Relaxed surfaces of Zr5O2N (C2/c)

Miller indices refer to the conventional cell with roughly a = 11.0 Å, b = 5.7 Å, c = 8.4 Å, beta = 110.8°. A slab's termination, or an adsorbate's site, needn't be the most stable one. Unless it was free, the lattice is the bulk crystal's, which may come from another functional.

A (311) slab (12 N, 24 O and 60 Zr atoms), relaxed in RPBE:
96
Lattice="10.1506 0 0 -3.8839 19.3318 0 0 0 22.5706" pbc="T T F"
O 1.748 0.438 7.81
O 4.871 10.162 7.829
N 4.388 2.297 8.1
Zr 6.044 8.601 8.541
O 7.855 0.434 8.582
Zr 5.654 0.76 8.601
O 5.636 6.346 8.568
N 8.293 8.27 8.638
O 0.798 10.113 8.588
O -1.414 16.005 8.61
N 1.242 17.943 8.601
Zr -1.015 18.19 8.577
Zr 8.285 2.775 8.74
Zr 0.663 4.756 8.656
Zr -1.441 10.399 8.75
Zr 1.184 12.427 8.746
Zr 3.776 14.387 8.668
Zr 3.442 6.694 8.797
Zr 6.519 16.314 8.805
Zr 2.499 2.089 8.91
Zr 5.3 3.998 8.931
Zr 10.108 0.123 8.963
Zr 7.924 6.044 9.035
Zr 3.083 9.859 8.966
Zr 5.672 11.746 8.975
Zr 0.919 15.683 9.03
Zr 0.355 7.899 9.062
Zr -1.686 13.754 9.059
Zr 3.468 17.536 9.111
O 6.446 2.393 10.019
N 9.142 4.334 10.009
O 1.659 6.189 10.033
N 2.107 13.983 10.024
O -0.585 12.073 10.066
O 4.741 15.832 10.053
Zr 0.173 2.597 11.044
Zr 3.313 12.254 11.043
Zr 1.107 18.116 10.996
Zr 7.708 0.726 11.084
Zr 2.911 4.541 11.06
Zr 5.466 6.448 11.074
Zr 8.156 8.411 11.08
Zr 0.693 10.396 11.114
Zr 6.005 14.21 11.112
Zr -1.545 16.101 11.108
O 2.468 2.231 11.201
N 9.951 0.353 11.285
O 0.269 8.14 11.302
N 2.934 10.019 11.285
O 5.6 11.898 11.268
O 3.401 17.807 11.37
Zr 7.414 3.937 11.463
Zr -0.137 5.828 11.459
Zr 2.555 7.784 11.528
Zr 5.176 9.642 11.457
Zr -2.288 11.627 11.491
Zr 0.402 13.591 11.497
Zr 2.957 15.497 11.51
Zr 5.695 17.441 11.526
Zr -1.839 19.313 11.487
Zr 4.762 1.923 11.574
O 1.127 4.206 12.518
N 3.761 6.055 12.547
O 6.453 7.965 12.505
O 4.21 13.849 12.538
N 6.877 15.704 12.561
O -0.577 17.645 12.552
Zr 2.4 2.502 13.459
Zr 4.95 4.355 13.541
Zr 7.554 6.284 13.512
Zr 5.513 12.14 13.508
Zr -2.056 13.994 13.536
Zr 9.795 0.584 13.607
Zr 0.196 8.292 13.596
Zr 2.785 10.179 13.604
Zr 0.568 16.04 13.64
Zr 3.369 17.949 13.66
Zr -0.65 3.724 13.765
Zr 4.684 7.611 13.824
Zr 7.309 9.639 13.821
Zr 2.426 13.345 13.774
Zr -2.417 17.264 13.831
Zr 2.092 5.651 13.902
N 7.726 11.768 13.933
Zr 5.205 15.283 13.915
O 1.897 0.272 13.989
Zr 6.884 1.848 13.994
N 4.626 2.095 13.97
O 7.282 4.033 13.961
O 5.071 9.925 13.983
Zr -0.176 11.437 14.03
O 0.233 13.693 14.003
Zr 0.214 19.278 13.97
N 1.48 17.742 14.47
O 0.997 9.876 14.741
O 8.004 0.268 14.76

A (311) slab with N added as an adsorbate (13 N, 24 O and 60 Zr atoms), relaxed in RPBE with the first 61 atoms held:
97
Lattice="10.1506 0 0 -3.8839 19.3318 0 0 0 22.5706" pbc="T T F"
O 1.748 0.438 6.56
O 4.871 10.162 6.579
N 4.388 2.297 6.85
O 7.855 0.434 7.332
O 5.636 6.346 7.318
Zr 6.044 8.601 7.291
O 0.798 10.113 7.338
Zr -1.015 18.19 7.327
Zr 5.654 0.76 7.351
Zr 0.663 4.756 7.406
N 8.293 8.27 7.388
Zr 3.776 14.387 7.418
O -1.414 16.005 7.36
N 1.242 17.943 7.351
Zr 8.285 2.775 7.49
Zr 3.442 6.694 7.547
Zr -1.441 10.399 7.5
Zr 1.184 12.427 7.496
Zr 6.519 16.314 7.555
Zr 10.108 0.123 7.713
Zr 2.499 2.089 7.66
Zr 5.3 3.998 7.681
Zr 3.083 9.859 7.716
Zr 5.672 11.746 7.725
Zr 7.924 6.044 7.785
Zr 0.355 7.899 7.812
Zr -1.686 13.754 7.809
Zr 0.919 15.683 7.78
Zr 3.468 17.536 7.861
O 6.446 2.393 8.769
N 9.142 4.334 8.759
O 1.659 6.189 8.783
O -0.585 12.073 8.816
N 2.107 13.983 8.774
O 4.741 15.832 8.803
Zr 1.107 18.116 9.746
Zr 7.708 0.726 9.834
Zr 0.173 2.597 9.794
Zr 2.911 4.541 9.81
Zr 5.466 6.448 9.824
Zr 8.156 8.411 9.83
Zr 3.313 12.254 9.793
Zr 0.693 10.396 9.864
Zr 6.005 14.21 9.862
Zr -1.545 16.101 9.858
N 9.951 0.353 10.035
O 2.468 2.231 9.951
N 2.934 10.019 10.035
O 5.6 11.898 10.018
O 0.269 8.14 10.052
O 3.401 17.807 10.12
Zr 7.414 3.937 10.213
Zr -0.137 5.828 10.209
Zr 5.176 9.642 10.207
Zr -2.288 11.627 10.241
Zr 0.402 13.591 10.247
Zr -1.839 19.313 10.237
Zr 4.762 1.923 10.324
Zr 2.555 7.784 10.278
Zr 2.957 15.497 10.26
Zr 5.695 17.441 10.276
O 1.148 4.162 11.222
N 3.763 6.053 11.305
O 6.447 7.955 11.266
O 4.207 13.848 11.292
N 6.879 15.707 11.311
O -0.576 17.646 11.303
Zr 2.403 2.5 12.22
Zr 9.809 0.549 12.346
Zr 4.962 4.368 12.301
Zr 7.652 6.331 12.304
Zr 5.513 12.138 12.256
Zr -2.058 13.993 12.292
Zr 0.162 8.205 12.365
Zr 2.771 10.166 12.356
Zr 0.571 16.043 12.388
Zr 3.375 17.951 12.411
Zr -0.649 3.841 12.522
Zr 2.42 13.337 12.521
Zr 2.009 5.673 12.618
Zr 4.664 7.612 12.575
Zr 7.298 9.636 12.568
Zr -2.414 17.256 12.591
O 1.904 0.283 12.735
Zr 6.876 1.859 12.739
N 4.642 2.089 12.716
O 7.278 4.022 12.726
N -0.309 6.014 12.657
O 5.067 9.923 12.722
N 7.72 11.768 12.688
O 0.232 13.682 12.747
Zr 5.206 15.287 12.663
Zr 0.211 19.272 12.718
Zr -0.186 11.423 12.786
N 1.487 17.745 13.223
O 8.024 0.288 13.501
O 0.967 9.857 13.47

A (311) slab with N added as an adsorbate (13 N, 24 O and 60 Zr atoms), relaxed in RPBE with the first 61 atoms held:
97
Lattice="10.1506 0 0 -3.8839 19.3318 0 0 0 22.5706" pbc="T T F"
O 1.748 0.438 6.56
O 4.871 10.162 6.579
N 4.388 2.297 6.85
O 7.855 0.434 7.332
O 5.636 6.346 7.318
Zr 6.044 8.601 7.291
O 0.798 10.113 7.338
Zr -1.015 18.19 7.327
Zr 5.654 0.76 7.351
Zr 0.663 4.756 7.406
N 8.293 8.27 7.388
Zr 3.776 14.387 7.418
O -1.414 16.005 7.36
N 1.242 17.943 7.351
Zr 8.285 2.775 7.49
Zr 3.442 6.694 7.547
Zr -1.441 10.399 7.5
Zr 1.184 12.427 7.496
Zr 6.519 16.314 7.555
Zr 10.108 0.123 7.713
Zr 2.499 2.089 7.66
Zr 5.3 3.998 7.681
Zr 3.083 9.859 7.716
Zr 5.672 11.746 7.725
Zr 7.924 6.044 7.785
Zr 0.355 7.899 7.812
Zr -1.686 13.754 7.809
Zr 0.919 15.683 7.78
Zr 3.468 17.536 7.861
O 6.446 2.393 8.769
N 9.142 4.334 8.759
O 1.659 6.189 8.783
O -0.585 12.073 8.816
N 2.107 13.983 8.774
O 4.741 15.832 8.803
Zr 1.107 18.116 9.746
Zr 7.708 0.726 9.834
Zr 0.173 2.597 9.794
Zr 2.911 4.541 9.81
Zr 5.466 6.448 9.824
Zr 8.156 8.411 9.83
Zr 3.313 12.254 9.793
Zr 0.693 10.396 9.864
Zr 6.005 14.21 9.862
Zr -1.545 16.101 9.858
N 9.951 0.353 10.035
O 2.468 2.231 9.951
N 2.934 10.019 10.035
O 5.6 11.898 10.018
O 0.269 8.14 10.052
O 3.401 17.807 10.12
Zr 7.414 3.937 10.213
Zr -0.137 5.828 10.209
Zr 5.176 9.642 10.207
Zr -2.288 11.627 10.241
Zr 0.402 13.591 10.247
Zr -1.839 19.313 10.237
Zr 4.762 1.923 10.324
Zr 2.555 7.784 10.278
Zr 2.957 15.497 10.26
Zr 5.695 17.441 10.276
O 1.129 4.201 11.274
N 3.766 6.057 11.3
O 6.443 7.978 11.269
O 4.177 13.863 11.291
N 6.866 15.723 11.295
O -0.578 17.654 11.297
Zr 2.401 2.492 12.207
Zr 7.515 6.252 12.225
Zr 5.51 12.15 12.225
Zr 4.943 4.352 12.302
Zr 0.066 8.279 12.328
Zr 2.848 10.31 12.309
Zr -2.071 14.057 12.253
Zr 9.792 0.58 12.356
Zr 0.557 16.023 12.384
Zr 3.365 17.942 12.417
Zr -0.654 3.722 12.51
Zr 2.096 5.643 12.638
Zr 4.679 7.632 12.57
N 7.668 11.801 12.614
Zr 2.461 13.336 12.629
Zr -2.412 17.275 12.578
O 1.9 0.275 12.742
Zr 6.881 1.845 12.739
N 4.624 2.096 12.724
O 7.273 4.029 12.714
Zr 7.393 9.645 12.716
O 5.029 9.91 12.743
O 0.188 13.785 12.695
Zr 5.201 15.289 12.664
Zr 0.219 19.274 12.724
Zr -0.257 11.466 12.81
N 1.478 17.738 13.226
O 8.002 0.265 13.507
N -0.853 9.576 13.55
O 1.754 11.571 13.556

A (311) slab (16 N, 32 O and 80 Zr atoms), relaxed in r2SCAN:
128
Lattice="10.0577 0 0 -3.8647 19.1715 0 0 0 25.0242" pbc="T T F"
O 1.75 0.437 7.814
O 4.854 10.082 7.877
N 4.344 2.254 8.177
Zr 5.989 8.513 8.544
O 7.786 0.451 8.633
Zr 5.613 0.733 8.617
O 5.584 6.298 8.62
O 0.774 10.032 8.626
O -1.397 15.876 8.643
N 1.244 17.78 8.589
Zr -0.996 18.05 8.58
Zr 0.662 4.708 8.68
N 8.216 8.207 8.662
Zr -1.411 10.32 8.734
Zr 1.18 12.349 8.731
Zr 3.772 14.267 8.669
Zr 8.209 2.763 8.758
Zr 3.393 6.629 8.783
Zr 6.456 16.173 8.774
Zr 2.45 2.075 8.915
Zr 5.235 3.981 8.945
Zr 10.031 0.121 8.955
Zr 7.845 5.966 9.04
Zr 0.365 7.813 9.05
Zr 3.052 9.784 8.952
Zr 5.64 11.665 9.001
Zr -1.68 13.634 9.044
Zr 0.905 15.531 9.026
Zr 3.445 17.365 9.056
O 6.407 2.4 10.015
N 9.036 4.278 10.042
O 1.656 6.124 10.048
O -0.562 11.99 10.042
N 2.078 13.848 10.028
O 4.741 15.684 10.054
Zr 7.645 0.713 11.046
Zr 5.419 6.412 11.03
Zr 0.703 10.304 11.046
Zr 3.288 12.169 11.038
Zr -1.541 15.982 11.044
Zr 1.08 17.943 11.036
Zr 0.19 2.59 11.067
Zr 2.879 4.49 11.066
Zr 8.039 8.361 11.072
Zr 5.952 14.071 11.103
N 9.854 0.355 11.245
O 2.467 2.191 11.213
O 0.268 8.071 11.233
N 2.907 9.941 11.243
O 3.377 17.662 11.243
O 5.564 11.779 11.274
Zr -0.132 5.77 11.442
Zr 2.955 15.358 11.438
Zr 4.697 1.912 11.525
Zr 7.313 3.888 11.502
Zr 2.539 7.699 11.48
Zr 5.126 9.556 11.475
Zr -2.249 11.497 11.489
Zr 0.375 13.478 11.504
Zr 5.64 17.277 11.482
Zr -1.823 19.142 11.477
O 1.076 4.174 12.503
N 3.722 6.032 12.51
O 6.368 7.889 12.522
O 4.164 13.763 12.502
N 6.809 15.62 12.514
O -0.602 17.478 12.521
Zr 9.7 0.568 13.499
Zr 2.297 2.51 13.547
Zr 4.891 4.376 13.542
Zr 0.099 8.174 13.52
Zr 2.723 10.155 13.536
Zr 5.405 12.097 13.549
Zr -2.065 13.953 13.544
Zr 3.218 17.764 13.522
Zr 7.577 6.294 13.586
Zr 0.606 15.882 13.582
O 1.871 0.29 13.811
N 4.543 2.125 13.779
O 7.155 3.991 13.781
O 4.967 9.873 13.75
N 7.625 11.711 13.781
O 0.206 13.582 13.792
Zr 4.58 7.581 13.921
Zr 6.752 1.767 13.978
Zr -0.606 3.709 13.988
Zr 2.015 5.67 13.98
Zr 7.243 9.483 13.986
Zr -0.229 11.348 13.979
Zr 2.492 13.291 13.953
Zr 5.113 15.24 13.994
Zr -2.406 17.162 13.958
Zr 0.284 19.062 13.957
O 7.99 0.081 15.01
O 5.791 5.968 14.971
N 8.454 7.804 14.996
O 1.036 9.663 14.982
O -1.182 15.529 14.977
N 1.495 17.375 14.982
Zr 7.087 4.287 15.968
Zr -0.431 6.121 15.998
Zr 2.154 8.018 15.98
Zr 4.892 9.987 16.023
Zr 0.109 13.839 15.974
Zr 2.687 15.686 15.984
Zr 1.889 0.406 16.109
Zr 4.366 2.36 16.069
Zr 7.479 11.868 16.072
Zr 5.296 17.671 16.079
Zr -2.919 15.023 16.242
Zr 4.075 5.48 16.251
Zr -0.707 9.303 16.294
Zr 1.884 11.332 16.29
Zr -0.189 16.944 16.345
Zr 2.322 18.889 16.266
Zr 8.784 1.747 16.407
O 6.61 2.029 16.391
Zr 1.47 3.602 16.445
N -0.77 3.872 16.435
O 1.871 5.776 16.381
Zr 6.759 7.385 16.355
O -0.3 11.62 16.398
N 2.315 13.445 16.362
O 4.947 15.354 16.404
Zr 4.542 13.139 16.481
N -0.005 0.226 16.847
O 5.678 11.57 17.148
O 2.589 2.043 17.211

A (311) slab with CO added as an adsorbate (1 C, 16 N, 33 O and 80 Zr atoms), relaxed in r2SCAN with the first 67 atoms held:
130
Lattice="10.0577 0 0 -3.8647 19.1715 0 0 0 25.0242" pbc="T T F"
O 1.75 0.437 6.564
O 4.854 10.082 6.627
N 4.344 2.254 6.927
Zr 5.989 8.513 7.294
N 1.244 17.78 7.339
Zr -0.996 18.05 7.33
O 7.786 0.451 7.383
Zr 5.613 0.733 7.367
Zr 0.662 4.708 7.43
O 5.584 6.298 7.37
N 8.216 8.207 7.412
O 0.774 10.032 7.376
Zr 3.772 14.267 7.419
O -1.397 15.876 7.393
Zr 8.209 2.763 7.508
Zr 3.393 6.629 7.533
Zr -1.411 10.32 7.484
Zr 1.18 12.349 7.481
Zr 6.456 16.173 7.524
Zr 10.031 0.121 7.705
Zr 2.45 2.075 7.665
Zr 5.235 3.981 7.695
Zr 3.052 9.784 7.702
Zr 7.845 5.966 7.79
Zr 0.365 7.813 7.8
Zr 5.64 11.665 7.751
Zr -1.68 13.634 7.794
Zr 0.905 15.531 7.776
Zr 3.445 17.365 7.806
O 6.407 2.4 8.765
N 9.036 4.278 8.792
O 1.656 6.124 8.798
O -0.562 11.99 8.792
N 2.078 13.848 8.778
O 4.741 15.684 8.804
Zr 7.645 0.713 9.796
Zr 0.19 2.59 9.817
Zr 2.879 4.49 9.816
Zr 5.419 6.412 9.78
Zr 8.039 8.361 9.822
Zr 0.703 10.304 9.796
Zr 3.288 12.169 9.788
Zr -1.541 15.982 9.794
Zr 1.08 17.943 9.786
Zr 5.952 14.071 9.853
N 9.854 0.355 9.995
O 2.467 2.191 9.963
O 0.268 8.071 9.983
N 2.907 9.941 9.993
O 5.564 11.779 10.024
O 3.377 17.662 9.993
Zr -0.132 5.77 10.192
Zr 2.539 7.699 10.23
Zr 5.126 9.556 10.225
Zr -2.249 11.497 10.239
Zr 2.955 15.358 10.188
Zr 5.64 17.277 10.232
Zr -1.823 19.142 10.227
Zr 4.697 1.912 10.275
Zr 7.313 3.888 10.252
Zr 0.375 13.478 10.254
O 1.076 4.174 11.253
N 3.722 6.032 11.26
O 6.368 7.889 11.272
O 4.164 13.763 11.252
N 6.809 15.62 11.264
O -0.602 17.478 11.271
Zr 9.7 0.565 12.243
Zr 2.294 2.495 12.282
Zr 4.882 4.367 12.307
Zr 7.593 6.292 12.319
Zr 0.125 8.185 12.262
Zr 2.706 10.174 12.282
Zr 5.404 12.102 12.28
Zr -2.067 13.959 12.29
Zr 0.607 15.885 12.329
Zr 3.224 17.76 12.268
N 4.537 2.12 12.513
O 7.157 3.979 12.521
O 4.955 9.872 12.517
N 7.615 11.717 12.531
O 0.207 13.593 12.536
O 1.867 0.279 12.555
Zr 6.751 1.766 12.723
Zr -0.619 3.691 12.714
Zr 2.014 5.652 12.749
Zr 4.558 7.581 12.724
Zr 7.238 9.483 12.734
Zr -0.238 11.372 12.726
Zr 2.496 13.304 12.709
Zr 5.117 15.244 12.748
Zr -2.406 17.166 12.708
Zr 0.283 19.06 12.7
O 5.82 5.91 13.702
N 8.482 7.807 13.717
O 1 9.707 13.711
O -1.182 15.538 13.72
N 1.496 17.383 13.724
O 7.99 0.075 13.759
Zr 7.088 4.265 14.716
Zr -0.409 6.12 14.717
Zr 0.109 13.858 14.723
Zr 2.681 15.701 14.733
Zr 4.404 2.29 14.794
Zr 2.191 8.089 14.826
Zr 4.881 9.995 14.785
Zr 7.484 11.898 14.816
Zr 5.298 17.673 14.832
Zr 1.903 0.401 14.857
Zr -0.709 9.317 15.024
Zr 1.864 11.36 15.033
Zr -2.911 15.038 14.992
Zr 2.323 18.872 15.032
Zr 8.776 1.72 15.141
O 6.615 2.019 15.143
Zr 1.424 3.576 15.148
O 1.797 5.64 15.067
Zr 4.125 5.63 15.125
Zr 6.763 7.38 15.079
N 2.311 13.47 15.124
Zr -0.187 16.958 15.099
N -0.76 3.836 15.153
O -0.324 11.631 15.151
Zr 4.527 13.177 15.246
O 4.952 15.37 15.16
C 4.549 7.83 15.396
N 0.012 0.227 15.603
O 2.649 2.094 15.935
O 5.668 11.617 15.883
O 3.517 7.314 16.263

A (311) slab with CO added as an adsorbate (1 C, 16 N, 33 O and 80 Zr atoms), relaxed in r2SCAN with the first 67 atoms held:
130
Lattice="10.0577 0 0 -3.8647 19.1715 0 0 0 25.0242" pbc="T T F"
O 1.75 0.437 6.564
O 4.854 10.082 6.627
N 4.344 2.254 6.927
Zr 5.989 8.513 7.294
N 1.244 17.78 7.339
Zr -0.996 18.05 7.33
O 7.786 0.451 7.383
Zr 5.613 0.733 7.367
Zr 0.662 4.708 7.43
O 5.584 6.298 7.37
N 8.216 8.207 7.412
O 0.774 10.032 7.376
Zr 3.772 14.267 7.419
O -1.397 15.876 7.393
Zr 8.209 2.763 7.508
Zr 3.393 6.629 7.533
Zr -1.411 10.32 7.484
Zr 1.18 12.349 7.481
Zr 6.456 16.173 7.524
Zr 10.031 0.121 7.705
Zr 2.45 2.075 7.665
Zr 5.235 3.981 7.695
Zr 3.052 9.784 7.702
Zr 7.845 5.966 7.79
Zr 0.365 7.813 7.8
Zr 5.64 11.665 7.751
Zr -1.68 13.634 7.794
Zr 0.905 15.531 7.776
Zr 3.445 17.365 7.806
O 6.407 2.4 8.765
N 9.036 4.278 8.792
O 1.656 6.124 8.798
O -0.562 11.99 8.792
N 2.078 13.848 8.778
O 4.741 15.684 8.804
Zr 7.645 0.713 9.796
Zr 0.19 2.59 9.817
Zr 2.879 4.49 9.816
Zr 5.419 6.412 9.78
Zr 8.039 8.361 9.822
Zr 0.703 10.304 9.796
Zr 3.288 12.169 9.788
Zr -1.541 15.982 9.794
Zr 1.08 17.943 9.786
Zr 5.952 14.071 9.853
N 9.854 0.355 9.995
O 2.467 2.191 9.963
O 0.268 8.071 9.983
N 2.907 9.941 9.993
O 5.564 11.779 10.024
O 3.377 17.662 9.993
Zr -0.132 5.77 10.192
Zr 2.539 7.699 10.23
Zr 5.126 9.556 10.225
Zr -2.249 11.497 10.239
Zr 2.955 15.358 10.188
Zr 5.64 17.277 10.232
Zr -1.823 19.142 10.227
Zr 4.697 1.912 10.275
Zr 7.313 3.888 10.252
Zr 0.375 13.478 10.254
O 1.076 4.174 11.253
N 3.722 6.032 11.26
O 6.368 7.889 11.272
O 4.164 13.763 11.252
N 6.809 15.62 11.264
O -0.602 17.478 11.271
Zr 9.7 0.571 12.246
Zr 0.092 8.193 12.247
Zr 2.299 2.508 12.292
Zr 4.892 4.372 12.285
Zr 7.576 6.276 12.302
Zr 2.728 10.162 12.29
Zr 5.406 12.102 12.309
Zr -2.071 13.957 12.293
Zr 0.601 15.882 12.326
Zr 3.215 17.772 12.267
N 4.543 2.124 12.525
O 7.156 3.981 12.521
O 4.97 9.881 12.528
O 1.872 0.291 12.557
N 7.615 11.71 12.564
O 0.192 13.576 12.555
Zr 6.751 1.766 12.723
Zr -0.608 3.705 12.731
Zr 2.025 5.668 12.727
Zr 4.595 7.578 12.685
Zr -0.235 11.34 12.72
Zr 2.484 13.291 12.699
Zr 5.109 15.253 12.737
Zr -2.408 17.169 12.701
Zr 0.282 19.064 12.707
Zr 7.231 9.476 12.754
O 5.828 5.95 13.739
N 8.491 7.733 13.727
O 1.065 9.648 13.732
O -1.188 15.536 13.728
N 1.488 17.383 13.723
O 7.99 0.087 13.76
Zr 7.083 4.262 14.706
Zr -0.402 6.087 14.723
Zr 2.169 8.027 14.709
Zr 0.092 13.861 14.73
Zr 2.667 15.716 14.719
Zr 4.37 2.355 14.819
Zr 4.879 9.997 14.843
Zr 5.29 17.681 14.828
Zr 1.889 0.403 14.859
Zr 7.431 11.877 14.876
Zr 4.076 5.445 14.978
Zr -0.807 9.338 15.031
Zr 1.845 11.345 15.047
Zr -2.919 15.055 15.002
Zr 2.32 18.895 15.016
O 1.886 5.759 15.133
Zr 6.774 7.434 15.137
O -0.303 11.627 15.102
N 2.296 13.446 15.11
O 4.944 15.38 15.145
Zr -0.193 16.954 15.092
Zr 8.785 1.74 15.153
O 6.615 2.03 15.151
Zr 1.472 3.595 15.197
N -0.758 3.855 15.166
Zr 4.515 13.198 15.216
N -0.003 0.225 15.606
C 7.254 9.56 15.706
O 2.591 2.042 15.961
O 5.564 11.701 15.962
O 6.132 9.105 16.345

A (311) slab with H added as an adsorbate (1 H, 12 N, 24 O and 60 Zr atoms), relaxed in RPBE with the first 61 atoms held:
97
Lattice="10.1506 0 0 -3.8839 19.3318 0 0 0 22.5706" pbc="T T F"
O 1.748 0.438 6.56
O 4.871 10.162 6.579
N 4.388 2.297 6.85
O 7.855 0.434 7.332
O 5.636 6.346 7.318
Zr 6.044 8.601 7.291
O 0.798 10.113 7.338
Zr -1.015 18.19 7.327
Zr 5.654 0.76 7.351
Zr 0.663 4.756 7.406
N 8.293 8.27 7.388
Zr 3.776 14.387 7.418
O -1.414 16.005 7.36
N 1.242 17.943 7.351
Zr 8.285 2.775 7.49
Zr 3.442 6.694 7.547
Zr -1.441 10.399 7.5
Zr 1.184 12.427 7.496
Zr 6.519 16.314 7.555
Zr 10.108 0.123 7.713
Zr 2.499 2.089 7.66
Zr 5.3 3.998 7.681
Zr 3.083 9.859 7.716
Zr 5.672 11.746 7.725
Zr 7.924 6.044 7.785
Zr 0.355 7.899 7.812
Zr -1.686 13.754 7.809
Zr 0.919 15.683 7.78
Zr 3.468 17.536 7.861
O 6.446 2.393 8.769
N 9.142 4.334 8.759
O 1.659 6.189 8.783
O -0.585 12.073 8.816
N 2.107 13.983 8.774
O 4.741 15.832 8.803
Zr 1.107 18.116 9.746
Zr 7.708 0.726 9.834
Zr 0.173 2.597 9.794
Zr 2.911 4.541 9.81
Zr 5.466 6.448 9.824
Zr 8.156 8.411 9.83
Zr 3.313 12.254 9.793
Zr 0.693 10.396 9.864
Zr 6.005 14.21 9.862
Zr -1.545 16.101 9.858
N 9.951 0.353 10.035
O 2.468 2.231 9.951
N 2.934 10.019 10.035
O 5.6 11.898 10.018
O 0.269 8.14 10.052
O 3.401 17.807 10.12
Zr 7.414 3.937 10.213
Zr -0.137 5.828 10.209
Zr 5.176 9.642 10.207
Zr -2.288 11.627 10.241
Zr 0.402 13.591 10.247
Zr -1.839 19.313 10.237
Zr 4.762 1.923 10.324
Zr 2.555 7.784 10.278
Zr 2.957 15.497 10.26
Zr 5.695 17.441 10.276
O 1.115 4.194 11.256
N 3.768 6.047 11.299
O 6.459 7.97 11.257
O 4.211 13.849 11.287
N 6.878 15.703 11.312
O -0.578 17.644 11.303
Zr 2.395 2.508 12.209
Zr 4.974 4.328 12.256
Zr 7.548 6.291 12.26
Zr 0.18 8.321 12.336
Zr 2.787 10.19 12.343
Zr 5.512 12.138 12.255
Zr -2.054 13.993 12.287
Zr 9.798 0.587 12.356
Zr 0.568 16.041 12.391
Zr 3.373 17.95 12.411
Zr -0.648 3.731 12.505
Zr 2.425 13.345 12.521
Zr 4.635 7.596 12.608
Zr 7.303 9.631 12.57
Zr -2.417 17.263 12.582
O 1.899 0.281 12.736
Zr 6.882 1.844 12.749
N 4.63 2.09 12.72
O 7.283 4.028 12.708
Zr 2.133 5.684 12.681
O 5.06 9.931 12.719
N 7.728 11.766 12.68
Zr 5.204 15.283 12.663
Zr 0.214 19.277 12.717
Zr -0.18 11.432 12.77
O 0.231 13.684 12.755
N 1.482 17.74 13.217
O 8.01 0.268 13.512
O 1.021 9.86 13.495
H 3.173 6.973 13.895

A (311) slab with H added as an adsorbate (1 H, 12 N, 24 O and 60 Zr atoms), relaxed in RPBE with the first 61 atoms held:
97
Lattice="10.1506 0 0 -3.8839 19.3318 0 0 0 22.5706" pbc="T T F"
O 1.748 0.438 6.56
O 4.871 10.162 6.579
N 4.388 2.297 6.85
O 7.855 0.434 7.332
O 5.636 6.346 7.318
Zr 6.044 8.601 7.291
O 0.798 10.113 7.338
Zr -1.015 18.19 7.327
Zr 5.654 0.76 7.351
Zr 0.663 4.756 7.406
N 8.293 8.27 7.388
Zr 3.776 14.387 7.418
O -1.414 16.005 7.36
N 1.242 17.943 7.351
Zr 8.285 2.775 7.49
Zr 3.442 6.694 7.547
Zr -1.441 10.399 7.5
Zr 1.184 12.427 7.496
Zr 6.519 16.314 7.555
Zr 10.108 0.123 7.713
Zr 2.499 2.089 7.66
Zr 5.3 3.998 7.681
Zr 3.083 9.859 7.716
Zr 5.672 11.746 7.725
Zr 7.924 6.044 7.785
Zr 0.355 7.899 7.812
Zr -1.686 13.754 7.809
Zr 0.919 15.683 7.78
Zr 3.468 17.536 7.861
O 6.446 2.393 8.769
N 9.142 4.334 8.759
O 1.659 6.189 8.783
O -0.585 12.073 8.816
N 2.107 13.983 8.774
O 4.741 15.832 8.803
Zr 1.107 18.116 9.746
Zr 7.708 0.726 9.834
Zr 0.173 2.597 9.794
Zr 2.911 4.541 9.81
Zr 5.466 6.448 9.824
Zr 8.156 8.411 9.83
Zr 3.313 12.254 9.793
Zr 0.693 10.396 9.864
Zr 6.005 14.21 9.862
Zr -1.545 16.101 9.858
N 9.951 0.353 10.035
O 2.468 2.231 9.951
N 2.934 10.019 10.035
O 5.6 11.898 10.018
O 0.269 8.14 10.052
O 3.401 17.807 10.12
Zr 7.414 3.937 10.213
Zr -0.137 5.828 10.209
Zr 5.176 9.642 10.207
Zr -2.288 11.627 10.241
Zr 0.402 13.591 10.247
Zr -1.839 19.313 10.237
Zr 4.762 1.923 10.324
Zr 2.555 7.784 10.278
Zr 2.957 15.497 10.26
Zr 5.695 17.441 10.276
O 1.126 4.206 11.263
N 3.762 6.061 11.3
O 6.463 7.956 11.273
O 4.207 13.849 11.289
N 6.877 15.704 11.312
O -0.579 17.646 11.302
Zr 2.398 2.508 12.211
Zr 4.948 4.359 12.29
Zr 7.571 6.301 12.311
Zr 0.164 8.292 12.337
Zr 5.507 12.136 12.255
Zr -2.059 13.995 12.283
Zr 9.795 0.586 12.358
Zr 2.771 10.184 12.357
Zr 0.569 16.044 12.389
Zr 3.37 17.953 12.41
Zr -0.654 3.729 12.51
Zr 2.421 13.342 12.522
Zr 4.678 7.624 12.569
Zr 7.333 9.627 12.601
Zr -2.418 17.264 12.583
O 1.897 0.277 12.739
Zr 6.883 1.852 12.742
N 4.625 2.099 12.719
O 7.279 4.045 12.705
Zr 2.084 5.662 12.655
O 5.074 9.916 12.726
N 7.714 11.763 12.676
O 0.231 13.693 12.749
Zr 5.204 15.283 12.663
Zr 0.214 19.281 12.719
Zr -0.175 11.429 12.792
N 1.481 17.745 13.223
H 8.405 7.976 13.363
O 8.002 0.273 13.511
O 1 9.893 13.513
